Relaxed structures from a DFT study of the aqueous equilibrium [Ga(H2O)6]³⁺ + C2H3N4⁻ ⇌ [Ga(C2H4N4)(OH)(H2O)4]²⁺ + H2O; ligand, in any protonation state: 3-amino-1,2,4-triazole

They can include metastable forms and fragments. Learned potentials proposed many of the starting structures.

A dissolved species (2 C, 1 Ga, 13 H, 4 N and 5 O atoms, charge +2, singlet), relaxed in B3LYP-D4 in a continuum of water:
25
pbc="F F F"
Ga -0.014 -0.445 0.837
C 1.282 1.498 -2.491
N -0.05 1.551 -2.81
C -0.721 0.939 -1.797
N -2.044 0.792 -1.702
N 0.191 0.532 -0.906
N 1.448 0.891 -1.354
H 2.069 1.911 -3.119
H -2.644 1.044 -2.48
H -2.397 0.241 -0.913
O -0.166 1.31 1.921
O 0.472 -2.266 -0.033
O 2.004 -0.126 1.029
O -1.851 -0.687 0.66
O 0.2 -1.432 2.655
H 1.223 -2.759 0.339
H -2.263 -1.076 1.444
H 0.526 1.484 2.583
H 2.556 -0.905 1.212
H -0.214 -2.313 2.681
H -0.463 1.967 -3.644
H -1.018 1.435 2.372
H -0.275 -2.889 -0.067
H -0.15 -0.948 3.423
H 2.3 0.253 0.161

A dissolved species (2 C, 1 Ga, 13 H, 4 N and 5 O atoms, charge +2, singlet), relaxed in B3LYP-D4 in a continuum of water:
25
pbc="F F F"
Ga -0.687 1.017 0.693
C -0.687 -1.72 -1.013
N 0.244 -2.488 -1.647
C 1.459 -1.893 -1.488
N 2.619 -2.324 -1.952
N 1.221 -0.793 -0.764
N -0.108 -0.687 -0.473
H -1.75 -1.947 -0.971
H 2.667 -3.179 -2.502
H 3.471 -1.798 -1.776
O -2.431 0.378 0.7
O 1.104 1.561 0.573
O -1.002 2.087 -1.092
O -1.203 2.717 1.828
O -0.271 -0.039 2.488
H 1.506 1.683 1.445
H -0.505 2.921 -1.155
H -3.068 1.055 0.969
H 0.61 -0.446 2.537
H -1.814 2.556 2.567
H 0.067 -3.358 -2.154
H -0.908 -0.75 2.67
H -1.931 2.308 -1.272
H -0.439 3.184 2.209
H 1.836 -0.043 -0.419

A dissolved species (2 C, 1 Ga, 13 H, 4 N and 5 O atoms, charge +2, singlet), relaxed in B3LYP-D4 in a continuum of water:
25
pbc="F F F"
Ga -0.044 -0.413 0.848
C 1.286 1.657 -2.387
N 0.043 1.385 -2.897
C -0.622 0.67 -1.948
N -1.859 0.181 -2.05
N 0.205 0.528 -0.906
N 1.405 1.153 -1.196
H 2.047 2.219 -2.925
H -2.446 0.433 -2.838
H -2.253 -0.268 -1.216
O -0.381 1.367 1.859
O 0.612 -2.22 0.075
O 1.958 -0.047 1.106
O -1.852 -0.768 0.587
O 0.114 -1.276 2.736
H -0.041 -2.94 0.113
H -2.217 -1.382 1.24
H 0.201 1.57 2.611
H 2.217 0.371 1.945
H -0.632 -1.082 3.33
H -0.318 1.662 -3.809
H -1.293 1.461 2.185
H 1.441 -2.579 0.434
H 0.209 -2.244 2.733
H 2.219 0.564 0.371

A dissolved species (2 C, 1 Ga, 13 H, 4 N and 5 O atoms, charge +2, singlet), relaxed in B3LYP-D4 in a continuum of water:
25
pbc="F F F"
Ga 0.308 0.795 0.512
C -1.848 -2.225 -1.159
N -0.677 -2.493 -1.821
C 0.232 -1.573 -1.399
N 1.499 -1.464 -1.796
N -0.385 -0.787 -0.508
N -1.695 -1.206 -0.366
H -2.761 -2.801 -1.295
H 1.892 -2.112 -2.471
H 2.055 -0.712 -1.372
O 0.636 2.381 1.801
O 2.053 0.794 -0.15
O 0.719 -0.379 2.177
O -0.275 2.099 -0.982
O -1.644 0.979 1.158
H -0.517 -3.234 -2.502
H -0.088 3.026 1.881
H 1.432 2.895 1.578
H 2.696 0.591 0.545
H 0.165 -1.171 2.289
H 0.696 0.088 3.03
H 0.431 2.694 -1.286
H -1.043 2.663 -0.786
H -2.113 0.181 0.8
H -1.77 0.972 2.122

A dissolved species with 12 outer waters (2 C, 1 Ga, 37 H, 4 N and 17 O atoms, charge +2, singlet), relaxed in B3LYP-D4 in a continuum of water:
61
pbc="F F F"
Ga 0.219 -0.022 -0.801
C 1.488 1.999 -4.121
N 0.305 1.581 -4.665
C -0.318 0.853 -3.701
N -1.492 0.217 -3.83
N 0.466 0.846 -2.619
N 1.609 1.572 -2.897
H 2.215 2.606 -4.657
H -2.102 0.456 -4.605
H -1.885 -0.161 -2.958
O -0.289 1.807 0.011
O 0.821 -1.84 -1.533
O 2.2 0.45 -0.537
O -1.615 -0.472 -1.118
O 0.315 -0.693 1.094
H 0.261 -2.583 -1.174
H -1.821 -1.355 -0.776
H 0.027 1.98 0.944
H 2.469 0.905 0.324
H -0.569 -0.654 1.555
H -0.051 1.77 -5.626
H -1.271 1.877 0.073
H 1.751 -2.065 -1.269
H 0.719 -1.593 1.261
H 2.443 1.041 -1.287
O 0.29 5.039 2.993
H 0.49 5.296 3.908
H -0.593 5.405 2.825
O -2.66 -2.894 1.11
H -3.482 -2.734 0.623
H -2.476 -2.052 1.586
O 1.424 -4.224 3.939
H 2.299 -4.196 4.357
H 0.841 -3.766 4.565
O 1.417 -3.088 1.433
H 1.415 -3.497 2.331
H 0.772 -3.588 0.886
O 3.279 -2.222 -0.432
H 3.236 -1.252 -0.335
H 2.798 -2.567 0.354
O -2.064 -0.443 2.286
H -1.792 -0.003 3.122
H -2.5 0.246 1.735
O -2.949 1.268 0.291
H -3.786 1.6 -0.064
H -2.613 0.56 -0.341
O 2.927 1.609 1.688
H 3.337 0.972 2.293
H 2.07 1.87 2.113
O -0.57 -3.802 -0.345
H -0.816 -4.624 -0.795
H -1.377 -3.492 0.145
O -0.622 2.094 -7.245
H -0.763 1.29 -7.77
H -1.474 2.557 -7.274
O 0.469 2.35 2.508
H -0.008 1.854 3.211
H 0.378 3.309 2.727
O -0.935 0.883 4.434
H -0.376 0.325 4.998
H -1.48 1.396 5.052
